Relaxed structures: amorphous Ta50La30Nb11Ti9 oxide

A learned potential made each cell by melting and quenching, and DFT then relaxed it at 0 K.

A cell of the glass, with its volume free (La9Nb3O67Ta16Ti3), relaxed in r2SCAN+rVV10:
98
Lattice="11.3515 0 0 0 11.3515 0 0 0 11.3515" pbc="T T T"
O 9.134 6.551 0.123
Nb 4.059 2.837 0.336
Ta 7.553 5.461 0.287
O 4.163 0.859 0.377
O 1.482 5.676 0.366
La 7.893 10.576 0.426
Nb 1.779 10.006 0.707
Ta 10.451 1.349 0.84
O 2.218 2.855 0.914
O 3.803 9.817 0.944
O 7.965 3.867 1.019
O 6.41 8.608 1.155
O 11.242 11.016 1.338
O 5.22 3.529 1.524
O 8.767 1.24 1.564
O 0.772 8.635 1.636
O 4.159 7.109 1.81
Ta 4.381 11.217 2.136
O 7.137 6.118 2.311
O 6.268 11.331 2.299
O 2.283 11.026 2.386
O 11.21 2.279 2.469
Ta 5.83 7.484 2.54
O 8.934 9.934 2.505
La 7.078 2.525 2.701
Ti 10.765 9.455 2.661
La 2.074 6.478 2.912
O 3.989 1.592 2.966
O 10.519 7.875 3.584
O 8.901 3.779 3.7
O 3.214 4.584 3.69
O 0.034 4.998 3.802
O 6.835 8.748 3.812
O 4.197 10.029 3.77
Ta 10.67 3.272 3.903
La 9.08 6.153 4.026
O 0.212 10.298 4.031
Ti 2.154 10.133 4.099
Ta 7.882 10.497 4.063
O 8.066 1.018 4.259
Ta 3.889 2.971 4.262
O 4.937 7.374 4.375
O 1.993 8.382 4.351
O 5.667 2.97 4.783
Ta 5.272 9.036 5.242
O 6.249 10.743 5.237
O 10.727 2.124 5.366
O 9.014 10.02 5.373
O 2.774 2.318 5.592
O 2.333 10.996 5.682
O 9.032 7.365 5.919
La 11.033 8.729 5.892
O 9.64 4.762 6.371
La 7.2 1.319 6.457
O 0.574 6.59 6.61
O 3.92 9.157 6.584
O 6.492 8.561 6.71
O 0.835 3.635 7.002
Ti 10.666 2.029 7.197
O 7.196 5.939 7.436
Ta 7.949 7.693 7.436
O 9.38 0.836 7.493
Ta 2.388 2.53 7.54
Nb 11.205 5.222 7.486
Ta 2.78 10.388 7.464
O 7.037 3.315 7.597
O 3.648 3.833 7.641
O 0.74 1.039 7.687
O 1.182 9.537 7.755
O 3.412 0.889 7.98
Ta 8.408 4.445 8.085
O 9.56 8.769 8.09
O 6.094 0.374 8.184
O 9.97 3.364 8.428
O 9.664 6.111 8.56
La 5.162 4.807 9.02
La 10.763 10.719 9.043
O 3.818 10.117 9.147
O 0.877 5.16 9.27
O 3.435 6.719 9.293
O 1.835 2.649 9.43
O 7.661 7.778 9.418
Ta 4.901 0.408 9.536
O 0.152 7.699 9.711
O 7.704 4.679 9.842
O 5.056 2.352 9.969
Ta 9.571 7.669 9.96
Ta 1.77 6.784 10.163
O 1.355 10.877 10.538
O 9.709 0.672 10.588
O 3.455 4.301 10.613
O 5.97 10.602 10.562
La 4.815 8.326 10.701
Ta 1.34 3.8 10.825
O 9.635 9.305 10.832
O 5.845 6.032 11.063
O 2.362 8.334 11.068
O 11.057 3.011 11.282

A cell of the glass, with its volume free (La10Nb4O71Ta16Ti3), relaxed in r2SCAN+rVV10:
104
Lattice="11.367 0 0 0 11.367 0 0 0 11.367" pbc="T T T"
La 6.8 1.257 0.073
Nb 3.262 5.706 0.094
O 1.748 1.699 0.432
La 7.064 6.11 0.511
O 3.434 7.422 0.629
Ta 3.378 2.732 0.733
O 0.055 10.599 0.652
O 2.783 10.723 0.892
O 1.46 5.745 1.138
La 1.443 8.499 1.211
O 4.073 4.458 1.327
O 8.975 9.532 1.446
Ti 9.686 11.148 1.353
O 6.603 7.981 1.836
O 10.68 3.962 1.879
O 5.511 10.722 1.939
O 8.002 0.427 2.171
O 4.177 1.705 2.226
Ta 7.174 9.674 2.187
O 1.932 3.403 2.438
O 7.743 4.571 2.351
Ta 3.717 11.075 2.493
Nb 0.833 5.017 2.767
O 10.557 0.214 3.036
O 1.983 0.602 3.3
Ta 9.306 4.321 3.256
O 0.524 9.16 3.308
O 3.328 9.379 3.298
O 10.549 5.924 3.373
O 8.989 7.927 3.433
O 1.77 6.545 3.686
Ti 1.688 2.385 4.086
O 7.338 9.846 4.082
O 9.515 2.732 4.176
Ti 0.479 11.097 4.283
La 5.29 2.355 4.36
O 4.379 0.025 4.472
O 0.756 4.034 4.542
La 8.754 0.516 4.608
Nb 1.249 8.121 4.702
Nb 9.306 7.153 4.922
O 5.275 4.492 4.957
O 8.948 5.164 5.044
O 3.086 2.721 5.131
O 1.758 10.028 5.226
O 0.621 1.434 5.3
Ta 3.734 9.785 5.302
O 7.416 7.212 5.546
O 7.265 2.263 5.568
La 3.327 5.418 5.643
O 2.93 7.893 5.608
O 5.302 8.807 5.56
O 10.625 10.509 5.589
O 11.117 7.615 5.67
Ta 7.077 9.116 6.114
O 9.029 8.788 6.283
O 7.256 11.029 6.414
La 10.558 3.493 6.548
La 6.917 5.077 6.48
O 5.105 1.48 6.97
O 1.325 5.518 7.014
O 3.455 10.542 7.054
Ta 6.928 1.431 7.315
O 9.165 1.45 7.27
O 4.943 6.232 7.266
La 2.779 1.637 7.374
Ta 10.562 9.496 7.379
O 1.116 9.047 7.532
O 3.386 3.902 7.731
O 9.165 4.812 7.795
O 6.766 8.88 7.962
O 6.968 3.2 8.113
O 11.061 11.187 8.08
O 0.903 3.068 8.299
O 10.424 7.831 8.43
Ta 1.89 4.716 8.558
Ta 2.561 9.602 8.588
O 3.946 8.405 8.759
O 9.082 10.063 8.815
O 6.9 5.738 8.99
O 7.474 0.726 9.091
Ta 9.598 0.741 9.072
Ta 5.024 6.729 9.081
O 2.543 0.129 9.259
Ta 8.092 4.183 9.379
O 9.482 2.724 9.484
O 3.06 6.138 9.466
O 0.31 5.401 9.673
Ta 7.516 9.118 9.784
Ta 10.329 6.774 9.979
O 11.362 1.091 10.079
O 6.043 7.923 10.215
O 1.625 9.454 10.266
O 8.59 7.762 10.465
O 2.375 3.946 10.716
O 9.236 5.266 10.67
O 5.074 5.574 10.676
Ta 1.363 0.032 10.899
O 4.558 2.02 10.927
La 11.282 3.347 10.948
O 7.23 3.555 10.947
O 9.175 0.625 11.123
O 7.01 10.207 11.187
O 11.115 7.575 11.365

A cell of the glass, with its volume free (La10Nb4O69Ta16Ti2), relaxed in r2SCAN+rVV10:
101
Lattice="11.2084 0 0 0 11.2084 0 0 0 11.2084" pbc="T T T"
O 4.053 11.093 0.138
O 7.029 4.784 0.154
Ta 8.053 2.833 0.296
O 9.713 1.763 0.408
O 3.791 2.781 0.361
O 1.01 3.601 0.521
Ta 4.77 9.118 0.67
O 7.867 7.221 0.843
Nb 3.046 4.307 0.919
O 6.373 10.176 0.998
La 0.968 8.936 1.054
O 0.929 0.473 1.217
Ta 6.208 6.278 1.238
O 10.249 7.788 1.153
O 6.728 2.149 1.295
O 4.645 5.18 1.377
O 8.967 3.805 1.701
La 4.804 1.066 2.048
O 5.326 7.875 2.144
O 3.697 9.843 2.204
O 2.275 7.696 2.743
O 2.549 4.304 2.808
O 10.761 5.424 2.837
O 11.096 2.226 3.015
La 8.99 7.19 3.024
Ti 1.088 0.784 3.061
O 6.774 6.031 3.078
Ta 10.057 3.753 3.231
O 2.687 1.377 3.328
O 1.106 10.022 3.284
O 5.154 2.984 3.434
O 9.269 10.106 3.511
O 6.433 0.259 3.82
Nb 2.89 9.134 3.834
O 10.996 7.906 4.124
La 1.338 6.075 4.192
O 7.294 8.405 4.233
Ta 3.894 3.986 4.341
O 4.286 5.791 4.27
Ta 5.717 7.251 4.329
O 8.559 3.86 4.409
O 4.628 8.791 4.497
Ta 7.661 10.376 4.712
Ta 10.682 9.62 4.759
O 0.213 0.284 4.982
O 10.963 4.09 5.15
La 6.761 2.322 5.173
O 2.226 4.059 5.397
O 9.054 6.317 5.439
O 2.44 7.797 5.375
O 2.674 10.368 5.491
O 8.318 0.612 5.707
O 9.201 9.368 5.904
O 4.724 3.413 6.002
O 6.02 6.816 6.07
Ta 9.296 4.636 6.223
O 6.46 9.86 6.255
O 0.52 9.38 6.505
Ta 0.884 0.306 6.805
O 8.257 3.141 6.804
Ta 1.038 3.434 6.754
Ti 2.686 8.996 6.752
O 2.21 1.755 6.935
O 10.975 1.953 6.869
La 7.938 7.805 7.084
O 6.039 1.146 7.359
O 10.867 4.7 7.475
O 4.336 8.985 7.615
O 8.284 5.465 7.719
Ta 5.713 10.531 7.884
La 8.9 1.368 8.126
O 2.15 4.125 8.145
O 1.809 7.824 8.15
O 2.052 10.388 8.06
O 10.782 10.968 8.132
La 4.196 2.698 8.172
O 7.558 10.363 8.523
O 9.783 8.271 8.606
O 4.149 0.336 8.709
Nb 0.324 9.012 8.678
O 5.568 5.018 8.905
La 3.964 6.945 9.191
Ta 7.386 5.218 9.397
O 10.981 2.676 9.51
O 7.528 7.165 9.516
O 8.032 3.348 9.582
La 0.453 5.071 9.734
O 5.665 9.652 9.836
Ta 2.809 10.88 9.935
O 1.952 1.301 10.083
O 0.184 7.589 10.211
O 0.91 10.06 10.193
O 9.436 5.658 10.301
O 7.611 1.007 10.383
Nb 7.373 10.414 10.547
Ta 9.351 7.534 10.632
O 2.651 5.551 10.702
O 3.141 8.888 10.711
O 8.959 9.534 10.799
O 5.24 7.344 11.036
Ta 0.345 1.96 11.137

A cell of the glass, with its volume free (La9Nb3O67Ta16Ti3), relaxed in r2SCAN+rVV10:
98
Lattice="11.0879 0 0 0 11.0879 0 0 0 11.0879" pbc="T T T"
La 4.719 1.043 0.029
Ta 8.612 9.242 0.009
O 2.299 1.998 0.337
O 10.654 3.409 0.327
Ta 3.133 9.035 0.453
O 7.381 10.612 0.455
Ta 6.154 7.005 0.641
O 4.956 8.523 0.639
O 6.69 5.11 0.791
O 4.64 3.322 0.861
O 1.299 9.288 0.971
O 10.905 1.048 1.062
O 7.68 7.968 1.212
O 8.318 2.891 1.407
O 10.215 6.319 1.421
Ta 6.306 3.362 1.723
La 2.49 3.963 1.67
O 3.592 10.568 1.701
Ta 0.012 10.386 1.767
O 6.096 1.491 1.994
O 2.899 7.558 2.035
O 9.424 9.64 2.124
Ti 10.209 2.631 2.257
O 5.709 6.837 2.663
La 7.256 10.636 2.722
O 0.823 2.698 2.782
O 9.816 4.175 3.199
O 1.229 5.471 3.194
Ta 10.287 6.008 3.198
O 9.427 1.267 3.369
O 5.801 3.955 3.413
O 0.972 10.649 3.377
Ta 2.165 7.097 3.636
O 0.318 7.757 3.555
Ti 3.358 10.397 3.562
O 3.235 3.559 3.907
O 8.435 6.341 3.938
O 5.146 10.156 4.069
Ta 6.636 6.995 4.228
O 3.24 0.816 4.33
O 7.342 8.724 4.43
O 2.701 8.811 4.585
O 3.577 6.095 4.738
La 1.373 1.918 4.888
Nb 4.538 4.359 4.885
O 7.645 10.99 5.113
Nb 9.173 1.299 5.323
O 7.5 2.537 5.268
O 6.178 5.508 5.392
O 10.622 5.878 5.363
O 5.229 7.972 5.466
O 10.187 2.807 5.632
La 0.055 8.958 5.558
Ta 6.169 9.92 5.762
O 10.571 0.125 5.865
La 8.531 4.649 6.061
O 1.71 7.11 6.082
O 4.388 3.269 6.42
Ta 3.58 7.767 6.402
O 1.808 3.897 6.496
O 5.602 0.409 6.672
Ti 6.809 1.851 6.811
Ta 0.696 5.398 6.822
O 2.231 1.152 7.051
O 8.429 1.118 7.249
O 9.543 8.482 7.247
O 3.7 9.487 7.203
O 6.776 8.933 7.256
O 1.148 9.726 7.625
O 6.932 3.396 7.677
O 7.704 6.203 7.653
O 10.295 4.855 7.762
O 3.977 6.695 7.839
Ta 3.014 2.879 7.921
Ta 8.054 7.934 8.314
Ta 2.558 10.763 8.265
La 10.059 10.745 8.434
O 1.328 6.133 8.48
O 3.863 1.471 8.852
O 3.776 4.297 8.907
O 1.381 3.04 9.011
La 6.228 4.931 9.2
O 8.104 9.741 9.283
O 1.107 0.404 9.461
O 9.82 1.693 9.675
Nb 2.98 6.06 9.682
O 8.582 4.486 9.886
O 6.719 7.254 9.894
O 9.263 7.627 9.911
O 2.601 7.842 10.137
O 3.388 10.294 10.057
La 10.603 5.738 10.181
O 6.745 2.507 10.417
Ta 0.709 1.984 10.466
Ta 8.587 2.811 10.588
O 4.535 6.064 10.75
O 10.276 10.044 10.836
O 1.83 5.279 10.926

A cell of the glass, with its volume free (La9Nb4O67Ta15Ti3), relaxed in r2SCAN+rVV10:
98
Lattice="11.1473 0 0 0 11.1473 0 0 0 11.1473" pbc="T T T"
Ta 3.833 1.111 0.048
O 10.698 8.751 0.186
O 7.052 9.228 0.193
Ta 10.339 2.922 0.358
O 6.022 6.683 0.386
O 2.555 9.06 0.385
O 8.848 7.036 0.782
Ta 2.781 7.126 0.784
O 3.608 5.404 0.87
O 5.333 1.472 1.083
La 0.616 10.563 1.085
O 10.305 4.586 1.214
O 2.498 1.171 1.383
O 8.59 2.652 1.356
Ta 7.366 7.811 1.386
O 5.83 4.04 1.765
Ti 5.214 5.643 1.947
La 10.764 6.707 2.049
O 4.307 7.626 2.033
O 0.209 2.293 2.076
O 1.948 7.284 2.571
O 6.906 6.413 2.775
O 7.765 8.884 2.902
O 10.869 9.094 3.027
Ta 1.682 1.749 3.154
O 6.395 0.023 3.34
O 1.232 11.142 3.445
La 5.88 2.201 3.508
La 9.513 3.506 3.472
O 3.497 2.147 3.736
O 9.49 1.108 3.836
Ta 3.509 7.526 3.847
O 10.853 5.336 3.896
O 4.712 5.958 3.875
O 7.295 4.117 4.136
O 4.687 9.148 4.094
Ta 6.752 9.686 4.333
Nb 0.425 9.529 4.649
Ta 6.979 5.912 4.73
O 2.275 8.981 4.801
O 1.278 2.5 4.865
O 2.428 6.307 4.999
O 6.786 7.854 5.214
O 7.373 1.531 5.495
O 8.659 6.109 5.489
O 8.299 10.129 5.456
Ta 9.178 0.82 5.578
O 10.839 8.162 5.684
O 2.852 0.194 5.824
Ta 3.043 2.277 5.836
Ta 3.966 9.775 5.943
O 10.905 10.895 5.885
O 4.922 1.906 5.975
O 9.853 2.643 6.028
O 3.43 4.108 5.982
La 0.246 5.855 6.019
O 5.694 10.452 6.021
O 4.155 7.758 6.088
O 5.849 5.366 6.248
Ta 3.715 5.918 6.512
La 8.542 8.126 6.947
Ti 6.339 1.394 7.078
O 2.367 2.19 7.595
O 8.471 4.457 7.638
O 2.216 5.965 7.602
O 8.476 1.13 7.735
O 3.56 9.785 7.822
La 1.401 0.013 7.903
Nb 9.819 3.131 7.919
O 0.137 4.193 7.888
Ti 6.703 4.724 7.907
O 6.298 2.957 8.038
O 6.965 6.855 8.27
O 4.587 5.595 8.388
O 5.815 0.323 8.475
O 10.797 1.429 8.453
O 10.287 7.197 8.466
O 8.129 9.79 8.731
O 1.736 8.697 8.988
O 10.646 9.998 9.013
La 2.32 4.058 9.229
O 5.454 8.694 9.219
Nb 9.44 0.294 9.326
Ta 5.626 6.687 9.593
Nb 0.159 8.034 9.731
O 6.546 4.92 9.786
Ta 3.533 9.326 9.75
Ta 6.634 10.29 9.771
O 9.211 3.007 9.856
O 2.513 11.117 10.011
O 3.99 2.605 10.151
O 3.75 7.356 10.181
O 7.749 0.59 10.38
O 0.83 3.17 10.598
O 4.778 10.549 10.711
O 10.323 0.797 11.009
La 6.867 2.867 10.972
O 1.128 6.666 10.962

A cell of the glass, with its volume free (La10Nb3O66Ta15Ti3), relaxed in r2SCAN+rVV10:
97
Lattice="11.0386 0 0 0 11.0386 0 0 0 11.0386" pbc="T T T"
O 9.253 5.506 0.113
O 5.853 5.722 0.219
O 2.955 7.711 0.19
O 6.095 0.8 0.275
Ta 1.159 3.724 0.285
O 0.845 5.788 0.616
O 8.649 8.048 0.58
O 5.033 3.3 0.732
Ta 10.282 7.096 0.655
Ta 2.091 9.377 0.756
O 10.553 3.318 1.154
O 0.435 8.552 1.193
O 5.92 9.178 1.181
O 7.678 3.476 1.444
Ta 2.669 6.187 1.373
O 8.394 10.56 1.589
Ta 7.609 1.173 1.669
La 4.051 1.292 1.724
Ta 6.114 4.638 1.969
O 2.094 4.135 2.074
O 4.327 5.635 2.148
O 2.488 10.212 2.378
O 7.258 5.965 2.659
O 10.159 6.711 2.655
La 7.4 8.388 2.743
O 6.103 0.969 2.857
O 2.228 6.987 2.898
O 8.695 1.817 3.117
La 9.228 4.353 3.132
O 11.026 0.587 3.211
O 2.506 1.565 3.522
O 5.653 3.726 3.504
Ti 1.777 3.185 3.689
O 0.712 8.759 3.935
O 0.029 3.061 4.01
O 5.188 8.322 3.963
Ta 1.316 10.514 4.027
La 3.902 6.004 4.508
Ta 10.623 7.249 4.513
Ta 9.949 1.432 4.636
O 9.104 8.597 4.567
La 6.558 1.921 5.107
O 2.387 4.1 5.089
O 9.24 5.876 5.065
O 2.88 10.479 5.139
O 8.614 0.142 5.203
O 8.726 3.137 5.158
O 0.881 6.063 5.216
Ta 4.328 9.231 5.33
O 0.048 10.737 5.517
O 5.616 10.701 5.726
O 3.196 7.797 5.828
O 5.728 5.715 5.863
O 4.733 2.963 6.142
Ta 9.448 9.669 6.207
O 10.532 1.85 6.431
O 10.694 8.095 6.372
Ti 8.771 4.805 6.556
Nb 1.506 4.984 6.773
O 10.573 4.449 7.006
O 7.807 9.092 7.003
O 7.127 3.734 7.119
Nb 5.351 4.396 7.081
O 3.364 5.317 7.083
O 5.062 8.775 7.077
O 7.192 0.84 7.256
Ta 6.345 10.218 7.537
O 1.66 3.272 7.779
O 8.455 5.997 7.798
O 1.228 6.528 7.911
Ta 10.872 2.642 8.054
O 10.127 9.774 8.066
Ti 0.342 8.238 8.205
La 3.595 7.409 8.293
O 1.866 9.144 8.485
O 9.096 2.834 8.799
O 5.317 5.667 8.776
O 4.985 11.018 8.763
O 4.778 3.135 8.915
O 0.243 1.094 9.014
La 2.501 0.582 9.122
La 6.808 1.903 9.188
O 7.341 10.278 9.505
O 5.529 8.352 9.59
La 7.388 6.689 9.703
O 11.017 3.895 9.814
O 10.605 7.804 9.854
O 7.36 4.098 10.005
Nb 4.753 4.455 10.26
La 9.721 10.399 10.4
Ta 9.076 3.605 10.644
O 2.943 4.879 10.605
Ta 5.635 9.953 10.587
O 1.111 10.55 10.766
O 8.672 1.653 10.997
O 2.219 2.202 11.028
O 3.701 10.434 10.995
